Relaxed structures from a DFT study of an adlayer of NH on Al-terminated γ-TiAl(110)

They can include metastable forms and reference structures, such as a clean host or a free molecule. Learned potentials proposed many of the starting structures, and made any amorphous part.

A slab (Al48HNTi36), relaxed in rev-vdW-DF2 with the first 48 atoms held:
86
Lattice="12.1905 0 0 -4.0635 11.2331 0 0 0 25" pbc="T T F"
Al 0 1.404 6
Al 4.064 1.404 6
Al 8.127 1.404 6
Al 0 4.212 6
Al 4.064 4.212 6
Al 8.127 4.212 6
Al 0 7.021 6
Al 4.064 7.021 6
Al 8.127 7.021 6
Al 0 9.829 6
Al 4.064 9.829 6
Al 8.127 9.829 6
Ti 2.032 0 7.404
Ti 6.095 0 7.404
Ti 10.159 0 7.404
Ti 2.032 2.808 7.404
Ti 6.095 2.808 7.404
Ti 10.159 2.808 7.404
Ti -2.032 5.617 7.404
Ti 2.032 5.617 7.404
Ti 6.095 5.617 7.404
Ti -2.032 8.425 7.404
Ti 2.032 8.425 7.404
Ti 6.095 8.425 7.404
Al 0 1.404 8.808
Al 4.064 1.404 8.808
Al 8.127 1.404 8.808
Al 0 4.212 8.808
Al 4.064 4.212 8.808
Al 8.127 4.212 8.808
Al 0 7.021 8.808
Al 4.064 7.021 8.808
Al 8.127 7.021 8.808
Al 0 9.829 8.808
Al 4.064 9.829 8.808
Al 8.127 9.829 8.808
Ti 2.032 0 10.212
Ti 6.095 0 10.212
Ti 10.159 0 10.212
Ti 2.032 2.808 10.212
Ti 6.095 2.808 10.212
Ti 10.159 2.808 10.212
Ti -2.032 5.617 10.212
Ti 2.032 5.617 10.212
Ti 6.095 5.617 10.212
Ti -2.032 8.425 10.212
Ti 2.032 8.425 10.212
Ti 6.095 8.425 10.212
Al 0.003 1.401 11.628
Al 4.06 1.393 11.632
Al 8.129 1.425 11.64
Al 0.008 4.215 11.628
Al 4.055 4.21 11.629
Al 0.003 7.032 11.632
Al 4.061 7.023 11.629
Al 8.126 7 11.64
Al 0 9.829 11.639
Al 4.067 9.829 11.627
Al 8.123 9.829 11.627
Al 8.127 4.213 11.654
Ti 6.13 0.007 13.043
Ti 10.144 0.014 13.027
Ti -2.066 8.418 13.043
Ti 6.11 8.411 13.027
Ti 2.013 0.001 13.054
Ti 2.031 2.785 13.055
Ti 6.045 2.805 13.076
Ti 10.211 2.816 13.075
Ti -1.98 5.62 13.077
Ti 2.03 5.64 13.055
Ti 6.044 5.609 13.075
Ti 2.05 8.424 13.054
Al -0.032 1.365 14.361
Al 4.087 1.352 14.357
Al 8.135 1.43 14.356
Al -0.019 4.217 14.419
Al 4.082 4.208 14.418
Al 8.128 4.213 14.35
Al 8.119 6.995 14.356
Al -0.024 7.074 14.358
Al 4.095 7.06 14.361
Al 0 9.83 14.354
Al 4.082 9.837 14.363
Al 8.108 9.82 14.363
N 2.03 4.212 14.621
H 2.031 4.212 15.649

A slab (Al48HNTi36), relaxed in rev-vdW-DF2 with the first 48 atoms held:
86
Lattice="12.1905 0 0 -4.0635 11.2331 0 0 0 25" pbc="T T F"
Al 0 1.404 6
Al 4.064 1.404 6
Al 8.127 1.404 6
Al 0 4.212 6
Al 4.064 4.212 6
Al 8.127 4.212 6
Al 0 7.021 6
Al 4.064 7.021 6
Al 8.127 7.021 6
Al 0 9.829 6
Al 4.064 9.829 6
Al 8.127 9.829 6
Ti 2.032 0 7.404
Ti 6.095 0 7.404
Ti 10.159 0 7.404
Ti 2.032 2.808 7.404
Ti 6.095 2.808 7.404
Ti 10.159 2.808 7.404
Ti -2.032 5.617 7.404
Ti 2.032 5.617 7.404
Ti 6.095 5.617 7.404
Ti -2.032 8.425 7.404
Ti 2.032 8.425 7.404
Ti 6.095 8.425 7.404
Al 0 1.404 8.808
Al 4.064 1.404 8.808
Al 8.127 1.404 8.808
Al 0 4.212 8.808
Al 4.064 4.212 8.808
Al 8.127 4.212 8.808
Al 0 7.021 8.808
Al 4.064 7.021 8.808
Al 8.127 7.021 8.808
Al 0 9.829 8.808
Al 4.064 9.829 8.808
Al 8.127 9.829 8.808
Ti 2.032 0 10.212
Ti 6.095 0 10.212
Ti 10.159 0 10.212
Ti 2.032 2.808 10.212
Ti 6.095 2.808 10.212
Ti 10.159 2.808 10.212
Ti -2.032 5.617 10.212
Ti 2.032 5.617 10.212
Ti 6.095 5.617 10.212
Ti -2.032 8.425 10.212
Ti 2.032 8.425 10.212
Ti 6.095 8.425 10.212
Al -0.009 1.424 11.609
Al 0 4.225 11.63
Al 4.066 4.202 11.631
Al 8.133 4.209 11.627
Al 0.003 7.027 11.638
Al 4.072 7.021 11.625
Al 8.126 7.015 11.624
Al 8.118 9.811 11.608
Al 4.069 1.388 11.675
Al 8.123 1.382 11.651
Al 0.008 9.844 11.675
Al 4.06 9.852 11.652
Ti 1.912 0 12.958
Ti 10.227 0.002 13.034
Ti 2.015 2.813 13.045
Ti 6.141 2.805 13.015
Ti 10.166 2.814 13.029
Ti 2.056 5.62 13.032
Ti 6.101 5.608 13.029
Ti 10.146 5.62 13.043
Ti -2.051 8.421 13.045
Ti 2.079 8.422 13.011
Ti 6.101 8.427 13.027
Ti 6.018 0 13.296
Al 0.001 1.421 14.369
Al 8.191 1.404 14.367
Al 0.001 4.228 14.353
Al 4.096 4.231 14.36
Al 8.136 4.208 14.364
Al 0.034 6.995 14.354
Al 4.083 7.025 14.363
Al 8.117 7.015 14.356
Al 4.128 9.831 14.367
Al 8.129 9.816 14.366
Al 3.881 1.534 14.465
Al -0.167 9.694 14.459
N 4.774 0.002 15.07
H 5.34 0.004 15.924

A slab (Al48H3N3Ti36), relaxed in rev-vdW-DF2 with the first 48 atoms held:
90
Lattice="12.1905 0 0 -4.0635 11.2331 0 0 0 25" pbc="T T F"
Al 0 1.404 6
Al 4.064 1.404 6
Al 8.127 1.404 6
Al 0 4.212 6
Al 4.064 4.212 6
Al 8.127 4.212 6
Al 0 7.021 6
Al 4.064 7.021 6
Al 8.127 7.021 6
Al 0 9.829 6
Al 4.064 9.829 6
Al 8.127 9.829 6
Ti 2.032 0 7.404
Ti 6.095 0 7.404
Ti 10.159 0 7.404
Ti 2.032 2.808 7.404
Ti 6.095 2.808 7.404
Ti 10.159 2.808 7.404
Ti -2.032 5.617 7.404
Ti 2.032 5.617 7.404
Ti 6.095 5.617 7.404
Ti -2.032 8.425 7.404
Ti 2.032 8.425 7.404
Ti 6.095 8.425 7.404
Al 0 1.404 8.808
Al 4.064 1.404 8.808
Al 8.127 1.404 8.808
Al 0 4.212 8.808
Al 4.064 4.212 8.808
Al 8.127 4.212 8.808
Al 0 7.021 8.808
Al 4.064 7.021 8.808
Al 8.127 7.021 8.808
Al 0 9.829 8.808
Al 4.064 9.829 8.808
Al 8.127 9.829 8.808
Ti 2.032 0 10.212
Ti 6.095 0 10.212
Ti 10.159 0 10.212
Ti 2.032 2.808 10.212
Ti 6.095 2.808 10.212
Ti 10.159 2.808 10.212
Ti -2.032 5.617 10.212
Ti 2.032 5.617 10.212
Ti 6.095 5.617 10.212
Ti -2.032 8.425 10.212
Ti 2.032 8.425 10.212
Ti 6.095 8.425 10.212
Al -0.005 1.387 11.595
Al 8.132 1.442 11.646
Al 0 4.218 11.591
Al 8.124 6.977 11.646
Al -0.005 7.056 11.605
Al -0.002 9.847 11.635
Al 4.076 9.821 11.617
Al 8.13 9.819 11.606
Al 4.066 1.417 11.68
Al 4.067 4.208 11.709
Al 8.117 4.211 11.682
Al 4.068 6.997 11.671
Ti 1.962 0.001 13.043
Ti 10.177 0 12.989
Ti 1.922 2.787 13.004
Ti 10.265 2.818 13.04
Ti -1.926 5.624 13.045
Ti 1.928 5.645 13
Ti -2.063 8.427 13.008
Ti 2.038 8.435 13.038
Ti 6.151 8.412 12.982
Ti 2.115 11.229 13
Ti 6.028 2.774 13.263
Ti 6.022 5.63 13.267
Al -0.029 7.087 14.349
Al 0.02 9.806 14.328
Al 3.917 1.191 14.43
Al -0.041 1.357 14.36
Al 8.224 1.418 14.35
Al -0.046 4.223 14.411
Al 8.243 4.211 14.352
Al 8.197 7.006 14.352
Al 8.119 9.802 14.353
Al 4.139 9.873 14.35
Al 3.943 4.201 14.547
Al 3.926 7.222 14.451
N 2.026 4.216 14.633
N 4.834 2.679 15.087
N 4.834 5.723 15.092
H 1.9 4.224 15.659
H 5.425 2.629 15.92
H 5.432 5.764 15.921

A slab (Al48H3N3Ti36), relaxed in rev-vdW-DF2 with the first 48 atoms held:
90
Lattice="12.1905 0 0 -4.0635 11.2331 0 0 0 25" pbc="T T F"
Al 0 1.404 6
Al 4.064 1.404 6
Al 8.127 1.404 6
Al 0 4.212 6
Al 4.064 4.212 6
Al 8.127 4.212 6
Al 0 7.021 6
Al 4.064 7.021 6
Al 8.127 7.021 6
Al 0 9.829 6
Al 4.064 9.829 6
Al 8.127 9.829 6
Ti 2.032 0 7.404
Ti 6.095 0 7.404
Ti 10.159 0 7.404
Ti 2.032 2.808 7.404
Ti 6.095 2.808 7.404
Ti 10.159 2.808 7.404
Ti -2.032 5.617 7.404
Ti 2.032 5.617 7.404
Ti 6.095 5.617 7.404
Ti -2.032 8.425 7.404
Ti 2.032 8.425 7.404
Ti 6.095 8.425 7.404
Al 0 1.404 8.808
Al 4.064 1.404 8.808
Al 8.127 1.404 8.808
Al 0 4.212 8.808
Al 4.064 4.212 8.808
Al 8.127 4.212 8.808
Al 0 7.021 8.808
Al 4.064 7.021 8.808
Al 8.127 7.021 8.808
Al 0 9.829 8.808
Al 4.064 9.829 8.808
Al 8.127 9.829 8.808
Ti 2.032 0 10.212
Ti 6.095 0 10.212
Ti 10.159 0 10.212
Ti 2.032 2.808 10.212
Ti 6.095 2.808 10.212
Ti 10.159 2.808 10.212
Ti -2.032 5.617 10.212
Ti 2.032 5.617 10.212
Ti 6.095 5.617 10.212
Ti -2.032 8.425 10.212
Ti 2.032 8.425 10.212
Ti 6.095 8.425 10.212
Al 8.132 1.422 11.605
Al 0.003 4.205 11.623
Al 4.065 4.182 11.623
Al 8.13 4.248 11.634
Al 0.017 7.023 11.613
Al 4.056 7.017 11.609
Al 4.053 9.813 11.601
Al 0.005 9.868 11.643
Al -0.003 1.384 11.652
Al 4.062 1.387 11.66
Al 8.126 7.025 11.658
Al 8.128 9.82 11.687
Ti 2.015 2.803 13.031
Ti 2.056 5.58 13.015
Ti -1.933 8.424 13.036
Ti 2.028 8.461 13.032
Ti 6.017 11.204 12.98
Ti 6.205 0.006 13.068
Ti 6.163 2.818 13.051
Ti 10.13 2.862 13.05
Ti -1.946 5.619 13.073
Ti 6.006 5.611 13.057
Ti 6.01 8.415 13.075
Ti -2.164 11.213 13.266
Al 4.101 1.398 14.34
Al 4.08 4.141 14.339
Al 8.101 4.291 14.336
Al 8.151 6.993 14.334
Al 0.033 9.897 14.341
Al 8.102 1.437 14.412
Al 0.04 4.238 14.357
Al 0 7.04 14.408
Al 4.077 7 14.405
Al 8.005 9.645 14.442
Al 4.063 9.821 14.356
Al -0.055 1.57 14.487
N 10.149 1.338 14.584
N 2.039 7.013 14.589
N -3.385 11.213 15.105
H 10.117 1.206 15.605
H 2.04 6.999 15.617
H -2.759 11.183 15.913

A slab (Al48H3N3Ti36), relaxed in rev-vdW-DF2 with the first 48 atoms held:
90
Lattice="12.1905 0 0 -4.0635 11.2331 0 0 0 25" pbc="T T F"
Al 0 1.404 6
Al 4.064 1.404 6
Al 8.127 1.404 6
Al 0 4.212 6
Al 4.064 4.212 6
Al 8.127 4.212 6
Al 0 7.021 6
Al 4.064 7.021 6
Al 8.127 7.021 6
Al 0 9.829 6
Al 4.064 9.829 6
Al 8.127 9.829 6
Ti 2.032 0 7.404
Ti 6.095 0 7.404
Ti 10.159 0 7.404
Ti 2.032 2.808 7.404
Ti 6.095 2.808 7.404
Ti 10.159 2.808 7.404
Ti -2.032 5.617 7.404
Ti 2.032 5.617 7.404
Ti 6.095 5.617 7.404
Ti -2.032 8.425 7.404
Ti 2.032 8.425 7.404
Ti 6.095 8.425 7.404
Al 0 1.404 8.808
Al 4.064 1.404 8.808
Al 8.127 1.404 8.808
Al 0 4.212 8.808
Al 4.064 4.212 8.808
Al 8.127 4.212 8.808
Al 0 7.021 8.808
Al 4.064 7.021 8.808
Al 8.127 7.021 8.808
Al 0 9.829 8.808
Al 4.064 9.829 8.808
Al 8.127 9.829 8.808
Ti 2.032 0 10.212
Ti 6.095 0 10.212
Ti 10.159 0 10.212
Ti 2.032 2.808 10.212
Ti 6.095 2.808 10.212
Ti 10.159 2.808 10.212
Ti -2.032 5.617 10.212
Ti 2.032 5.617 10.212
Ti 6.095 5.617 10.212
Ti -2.032 8.425 10.212
Ti 2.032 8.425 10.212
Ti 6.095 8.425 10.212
Al 0.011 1.39 11.608
Al 0.01 4.242 11.611
Al 0.002 7.042 11.631
Al 4.071 7.018 11.622
Al 8.126 6.994 11.626
Al 0 9.82 11.644
Al 8.123 9.821 11.611
Al 4.076 9.856 11.625
Al 4.053 1.407 11.662
Al 8.129 1.434 11.669
Al 4.053 4.195 11.658
Al 8.126 4.185 11.669
Ti 6.094 0.002 13.041
Ti 10.213 0.028 13.047
Ti 1.963 2.809 13.023
Ti 6.078 5.592 13.024
Ti 2.03 5.675 13.048
Ti -2.106 8.421 13.049
Ti 2.114 8.432 13.034
Ti 6.1 8.425 12.98
Ti 10.308 2.821 13.1
Ti -1.994 5.618 13.065
Ti -2.067 11.175 13.052
Ti 5.934 2.8 13.275
Al 8.171 1.436 14.344
Al 8.155 4.188 14.345
Al 8.095 6.977 14.345
Al -0.031 7.083 14.329
Al 0.064 9.749 14.349
Al 4.098 9.879 14.343
Al -0.036 1.357 14.418
Al -0.028 4.282 14.418
Al 4.158 7.097 14.373
Al 8.055 9.771 14.351
Al 3.999 1.189 14.511
Al 4.006 4.415 14.518
N 2.004 1.38 14.604
N 2.01 4.237 14.604
N 4.725 2.8 15.127
H 1.974 1.493 15.632
H 1.979 4.126 15.632
H 5.381 2.797 15.913

A slab (Al48H3N3Ti36), relaxed in rev-vdW-DF2 with the first 48 atoms held:
90
Lattice="12.1905 0 0 -4.0635 11.2331 0 0 0 25" pbc="T T F"
Al 0 1.404 6
Al 4.064 1.404 6
Al 8.127 1.404 6
Al 0 4.212 6
Al 4.064 4.212 6
Al 8.127 4.212 6
Al 0 7.021 6
Al 4.064 7.021 6
Al 8.127 7.021 6
Al 0 9.829 6
Al 4.064 9.829 6
Al 8.127 9.829 6
Ti 2.032 0 7.404
Ti 6.095 0 7.404
Ti 10.159 0 7.404
Ti 2.032 2.808 7.404
Ti 6.095 2.808 7.404
Ti 10.159 2.808 7.404
Ti -2.032 5.617 7.404
Ti 2.032 5.617 7.404
Ti 6.095 5.617 7.404
Ti -2.032 8.425 7.404
Ti 2.032 8.425 7.404
Ti 6.095 8.425 7.404
Al 0 1.404 8.808
Al 4.064 1.404 8.808
Al 8.127 1.404 8.808
Al 0 4.212 8.808
Al 4.064 4.212 8.808
Al 8.127 4.212 8.808
Al 0 7.021 8.808
Al 4.064 7.021 8.808
Al 8.127 7.021 8.808
Al 0 9.829 8.808
Al 4.064 9.829 8.808
Al 8.127 9.829 8.808
Ti 2.032 0 10.212
Ti 6.095 0 10.212
Ti 10.159 0 10.212
Ti 2.032 2.808 10.212
Ti 6.095 2.808 10.212
Ti 10.159 2.808 10.212
Ti -2.032 5.617 10.212
Ti 2.032 5.617 10.212
Ti 6.095 5.617 10.212
Ti -2.032 8.425 10.212
Ti 2.032 8.425 10.212
Ti 6.095 8.425 10.212
Al 0.003 1.376 11.63
Al 4.057 1.43 11.6
Al 0.006 4.196 11.59
Al 8.128 4.223 11.637
Al -0.011 7.024 11.579
Al -0.015 9.832 11.583
Al 8.147 1.372 11.66
Al 4.077 4.249 11.661
Al 4.082 7.032 11.698
Al 8.116 7.016 11.664
Al 4.084 9.819 11.698
Al 8.115 9.822 11.665
Ti 2.074 0.01 12.986
Ti 2.022 2.833 13.006
Ti 6.121 2.782 12.973
Ti 10.225 2.8 12.978
Ti -1.959 5.598 12.983
Ti 1.907 5.645 12.978
Ti -1.984 8.422 12.985
Ti 1.891 8.43 13.015
Ti 1.91 11.219 12.972
Ti 6.093 5.599 13.246
Ti 10.182 0.009 13.265
Ti 6.139 8.416 13.275
Al 4.074 1.39 14.337
Al 0.012 4.197 14.349
Al 8.266 4.227 14.345
Al 0.101 1.42 14.353
Al 7.972 1.589 14.435
Al 3.889 4.049 14.423
Al -0.038 7.018 14.363
Al 8.3 6.999 14.377
Al -0.043 9.839 14.364
Al 8.3 9.836 14.386
Al 3.829 6.965 14.53
Al 3.826 9.888 14.531
N 8.945 0.122 15.029
N 4.891 5.498 15.021
N 4.91 8.428 14.981
H 5.458 8.432 15.847
H 9.511 0.134 15.881
H 5.46 5.484 15.872

A slab (Al48H6N6Ti36), relaxed in rev-vdW-DF2 with the first 48 atoms held:
96
Lattice="12.1905 0 0 -4.0635 11.2331 0 0 0 25" pbc="T T F"
Al 0 1.404 6
Al 4.064 1.404 6
Al 8.127 1.404 6
Al 0 4.212 6
Al 4.064 4.212 6
Al 8.127 4.212 6
Al 0 7.021 6
Al 4.064 7.021 6
Al 8.127 7.021 6
Al 0 9.829 6
Al 4.064 9.829 6
Al 8.127 9.829 6
Ti 2.032 0 7.404
Ti 6.095 0 7.404
Ti 10.159 0 7.404
Ti 2.032 2.808 7.404
Ti 6.095 2.808 7.404
Ti 10.159 2.808 7.404
Ti -2.032 5.617 7.404
Ti 2.032 5.617 7.404
Ti 6.095 5.617 7.404
Ti -2.032 8.425 7.404
Ti 2.032 8.425 7.404
Ti 6.095 8.425 7.404
Al 0 1.404 8.808
Al 4.064 1.404 8.808
Al 8.127 1.404 8.808
Al 0 4.212 8.808
Al 4.064 4.212 8.808
Al 8.127 4.212 8.808
Al 0 7.021 8.808
Al 4.064 7.021 8.808
Al 8.127 7.021 8.808
Al 0 9.829 8.808
Al 4.064 9.829 8.808
Al 8.127 9.829 8.808
Ti 2.032 0 10.212
Ti 6.095 0 10.212
Ti 10.159 0 10.212
Ti 2.032 2.808 10.212
Ti 6.095 2.808 10.212
Ti 10.159 2.808 10.212
Ti -2.032 5.617 10.212
Ti 2.032 5.617 10.212
Ti 6.095 5.617 10.212
Ti -2.032 8.425 10.212
Ti 2.032 8.425 10.212
Ti 6.095 8.425 10.212
Al -0.006 1.383 11.627
Al 8.134 1.427 11.58
Al -0.016 4.214 11.647
Al 4.081 4.181 11.644
Al 8.125 4.274 11.649
Al 4.074 7.001 11.605
Al 4.069 9.824 11.575
Al 4.065 1.378 11.653
Al -0.006 7.038 11.669
Al 8.126 7.01 11.683
Al -0.006 9.845 11.683
Al 8.132 9.806 11.669
Ti 2.058 5.597 12.891
Ti 6.031 11.225 12.939
Ti 6.254 0.009 13.044
Ti 1.992 2.782 13.011
Ti 6.176 2.801 12.996
Ti 10.101 2.844 12.993
Ti 6.018 8.428 12.999
Ti 2.123 8.469 12.981
Ti -1.881 5.595 13.244
Ti 5.911 5.595 13.211
Ti -1.95 8.434 13.165
Ti -2.18 11.222 13.172
Al 4.111 1.398 14.315
Al 8.085 4.261 14.335
Al 8.064 6.982 14.342
Al 8.112 1.448 14.394
Al -0.056 1.49 14.44
Al 3.953 4.014 14.413
Al 7.898 9.643 14.437
Al 4.11 9.875 14.357
Al 0.21 10.041 14.399
Al 0.28 4.095 14.47
Al 0.111 7.095 14.505
Al 4.028 7.2 14.482
N 10.177 1.358 14.57
N 2.019 6.931 14.591
N -0.829 8.614 15.027
N -3.313 11.133 15.035
N -0.717 5.544 15.087
N 4.692 5.59 15.102
H 10.094 1.296 15.595
H 2.124 6.661 15.583
H -1.341 5.49 15.895
H 5.355 5.558 15.88
H -1.396 8.614 15.88
H -2.712 11.15 15.864

A slab (Al48H6N6Ti36), relaxed in rev-vdW-DF2 with the first 48 atoms held:
96
Lattice="12.1905 0 0 -4.0635 11.2331 0 0 0 25" pbc="T T F"
Al 0 1.404 6
Al 4.064 1.404 6
Al 8.127 1.404 6
Al 0 4.212 6
Al 4.064 4.212 6
Al 8.127 4.212 6
Al 0 7.021 6
Al 4.064 7.021 6
Al 8.127 7.021 6
Al 0 9.829 6
Al 4.064 9.829 6
Al 8.127 9.829 6
Ti 2.032 0 7.404
Ti 6.095 0 7.404
Ti 10.159 0 7.404
Ti 2.032 2.808 7.404
Ti 6.095 2.808 7.404
Ti 10.159 2.808 7.404
Ti -2.032 5.617 7.404
Ti 2.032 5.617 7.404
Ti 6.095 5.617 7.404
Ti -2.032 8.425 7.404
Ti 2.032 8.425 7.404
Ti 6.095 8.425 7.404
Al 0 1.404 8.808
Al 4.064 1.404 8.808
Al 8.127 1.404 8.808
Al 0 4.212 8.808
Al 4.064 4.212 8.808
Al 8.127 4.212 8.808
Al 0 7.021 8.808
Al 4.064 7.021 8.808
Al 8.127 7.021 8.808
Al 0 9.829 8.808
Al 4.064 9.829 8.808
Al 8.127 9.829 8.808
Ti 2.032 0 10.212
Ti 6.095 0 10.212
Ti 10.159 0 10.212
Ti 2.032 2.808 10.212
Ti 6.095 2.808 10.212
Ti 10.159 2.808 10.212
Ti -2.032 5.617 10.212
Ti 2.032 5.617 10.212
Ti 6.095 5.617 10.212
Ti -2.032 8.425 10.212
Ti 2.032 8.425 10.212
Ti 6.095 8.425 10.212
Al 8.131 1.418 11.568
Al 4.066 4.145 11.617
Al 8.125 4.28 11.617
Al 4.059 7.007 11.568
Al 4.063 9.829 11.559
Al -0.003 1.394 11.677
Al 4.067 1.388 11.666
Al 0 4.212 11.692
Al 0.003 7.031 11.677
Al 8.124 7.037 11.666
Al 8.113 9.805 11.674
Al 0.014 9.853 11.673
Ti 6.253 0.014 13.03
Ti 6.206 2.818 13.002
Ti 10.052 2.846 12.952
Ti 2.14 5.578 12.952
Ti 5.985 5.607 13.002
Ti 5.937 8.411 13.03
Ti 2.134 8.463 12.966
Ti 5.992 11.195 12.967
Ti -1.921 8.469 13.149
Ti 1.974 2.762 13.214
Ti -1.974 5.663 13.214
Ti -2.142 11.189 13.15
Al 4.166 1.439 14.324
Al 4.134 4.144 14.327
Al 8.057 4.281 14.327
Al 8.025 6.987 14.325
Al 8.1 1.434 14.393
Al 0.001 4.213 14.389
Al 4.091 6.991 14.392
Al 7.851 9.587 14.43
Al 4.063 9.829 14.359
Al 0.276 10.071 14.43
Al -0.117 1.299 14.485
Al 0.117 7.127 14.485
N 10.162 1.426 14.592
N 2.028 6.999 14.592
N -0.813 8.667 15.002
N -3.251 10.991 15.002
N 0.807 2.744 15.126
N -0.806 5.681 15.125
H 10.045 1.5 15.616
H 2.147 6.924 15.616
H -1.391 8.65 15.848
H -2.673 11.009 15.848
H 1.427 2.758 15.936
H -1.425 5.666 15.937

A slab (Al48H6N6Ti36), relaxed in rev-vdW-DF2 with the first 48 atoms held:
96
Lattice="12.1905 0 0 -4.0635 11.2331 0 0 0 25" pbc="T T F"
Al 0 1.404 6
Al 4.064 1.404 6
Al 8.127 1.404 6
Al 0 4.212 6
Al 4.064 4.212 6
Al 8.127 4.212 6
Al 0 7.021 6
Al 4.064 7.021 6
Al 8.127 7.021 6
Al 0 9.829 6
Al 4.064 9.829 6
Al 8.127 9.829 6
Ti 2.032 0 7.404
Ti 6.095 0 7.404
Ti 10.159 0 7.404
Ti 2.032 2.808 7.404
Ti 6.095 2.808 7.404
Ti 10.159 2.808 7.404
Ti -2.032 5.617 7.404
Ti 2.032 5.617 7.404
Ti 6.095 5.617 7.404
Ti -2.032 8.425 7.404
Ti 2.032 8.425 7.404
Ti 6.095 8.425 7.404
Al 0 1.404 8.808
Al 4.064 1.404 8.808
Al 8.127 1.404 8.808
Al 0 4.212 8.808
Al 4.064 4.212 8.808
Al 8.127 4.212 8.808
Al 0 7.021 8.808
Al 4.064 7.021 8.808
Al 8.127 7.021 8.808
Al 0 9.829 8.808
Al 4.064 9.829 8.808
Al 8.127 9.829 8.808
Ti 2.032 0 10.212
Ti 6.095 0 10.212
Ti 10.159 0 10.212
Ti 2.032 2.808 10.212
Ti 6.095 2.808 10.212
Ti 10.159 2.808 10.212
Ti -2.032 5.617 10.212
Ti 2.032 5.617 10.212
Ti 6.095 5.617 10.212
Ti -2.032 8.425 10.212
Ti 2.032 8.425 10.212
Ti 6.095 8.425 10.212
Al -0.012 1.374 11.59
Al 8.125 1.457 11.626
Al -0.012 4.245 11.602
Al 4.074 6.994 11.618
Al -0.006 9.826 11.644
Al 4.068 9.842 11.579
Al 8.138 9.793 11.636
Al 4.069 1.415 11.672
Al 4.071 4.192 11.68
Al 8.117 4.238 11.684
Al -0.016 7.047 11.665
Al 8.14 6.996 11.686
Ti 2.016 5.653 12.93
Ti 1.983 0.002 13.003
Ti 6.194 0.036 12.994
Ti 10.124 0 12.979
Ti 1.917 2.796 12.957
Ti 10.229 2.808 12.955
Ti 2.099 8.435 12.98
Ti 6.034 8.43 12.97
Ti -1.883 5.614 13.227
Ti 5.969 5.637 13.213
Ti -1.953 8.416 13.233
Ti 6.022 2.763 13.256
Al -0.068 1.292 14.339
Al 8.254 1.472 14.337
Al 8.19 4.214 14.344
Al 8.07 7.031 14.346
Al 8.053 9.795 14.329
Al 3.972 7.209 14.415
Al 4.153 9.903 14.4
Al 0.057 10.022 14.425
Al 3.741 1.315 14.455
Al 0.028 3.948 14.494
Al 3.943 4.193 14.516
N 2.025 4.29 14.608
Al 0.264 7.037 14.566
N 2.017 9.874 14.572
N 4.842 2.675 15.074
N -0.702 5.535 15.094
N 4.809 5.703 15.098
N -0.772 8.503 15.062
H 1.94 4.469 15.624
H 2.12 9.828 15.595
H 5.416 2.618 15.918
H -1.347 5.556 15.888
H 5.441 5.739 15.9
H -1.377 8.507 15.888

A slab (Al48H6N6Ti36), relaxed in rev-vdW-DF2 with the first 48 atoms held:
96
Lattice="12.1905 0 0 -4.0635 11.2331 0 0 0 25" pbc="T T F"
Al 0 1.404 6
Al 4.064 1.404 6
Al 8.127 1.404 6
Al 0 4.212 6
Al 4.064 4.212 6
Al 8.127 4.212 6
Al 0 7.021 6
Al 4.064 7.021 6
Al 8.127 7.021 6
Al 0 9.829 6
Al 4.064 9.829 6
Al 8.127 9.829 6
Ti 2.032 0 7.404
Ti 6.095 0 7.404
Ti 10.159 0 7.404
Ti 2.032 2.808 7.404
Ti 6.095 2.808 7.404
Ti 10.159 2.808 7.404
Ti -2.032 5.617 7.404
Ti 2.032 5.617 7.404
Ti 6.095 5.617 7.404
Ti -2.032 8.425 7.404
Ti 2.032 8.425 7.404
Ti 6.095 8.425 7.404
Al 0 1.404 8.808
Al 4.064 1.404 8.808
Al 8.127 1.404 8.808
Al 0 4.212 8.808
Al 4.064 4.212 8.808
Al 8.127 4.212 8.808
Al 0 7.021 8.808
Al 4.064 7.021 8.808
Al 8.127 7.021 8.808
Al 0 9.829 8.808
Al 4.064 9.829 8.808
Al 8.127 9.829 8.808
Ti 2.032 0 10.212
Ti 6.095 0 10.212
Ti 10.159 0 10.212
Ti 2.032 2.808 10.212
Ti 6.095 2.808 10.212
Ti 10.159 2.808 10.212
Ti -2.032 5.617 10.212
Ti 2.032 5.617 10.212
Ti 6.095 5.617 10.212
Ti -2.032 8.425 10.212
Ti 2.032 8.425 10.212
Ti 6.095 8.425 10.212
Al 8.133 1.416 11.568
Al 4.066 4.154 11.635
Al 8.124 4.267 11.599
Al 0.018 7.037 11.635
Al 4.055 6.983 11.589
Al 4.046 9.817 11.573
Al -0.005 1.384 11.684
Al 4.062 1.407 11.672
Al 0 4.199 11.654
Al 8.123 7.053 11.657
Al 8.125 9.813 11.697
Al 0.016 9.853 11.665
Ti 10.075 2.833 12.938
Ti 6.225 0.054 13.045
Ti 6.242 2.818 13.048
Ti 2.093 5.547 12.987
Ti -1.995 5.648 13.012
Ti 6.037 5.604 13.029
Ti 2.096 8.422 13.001
Ti 5.954 11.178 13.007
Ti 5.91 8.395 13.086
Ti 1.89 2.828 13.227
Ti -1.859 8.421 13.183
Ti -2.091 11.222 13.172
Al 4.112 1.476 14.328
Al 4.143 4.139 14.325
Al 8.139 4.301 14.322
Al 8.113 6.997 14.321
Al 8.148 1.467 14.394
Al 4.091 6.931 14.402
Al 7.945 9.6 14.386
Al 4.086 9.811 14.412
Al -0.092 1.339 14.491
Al -0.313 4.306 14.491
Al 0.072 6.905 14.454
Al 0.136 10.05 14.456
N 10.19 1.423 14.603
N 2.038 6.953 14.578
N 2.083 9.812 14.608
N -3.243 11.043 15.035
N 0.742 2.89 15.079
N -0.73 8.504 15.059
H 10.069 1.47 15.627
H 2.115 6.999 15.609
H 2.11 9.703 15.637
H 1.361 2.945 15.891
H -1.353 8.463 15.871
H -2.681 11.041 15.89
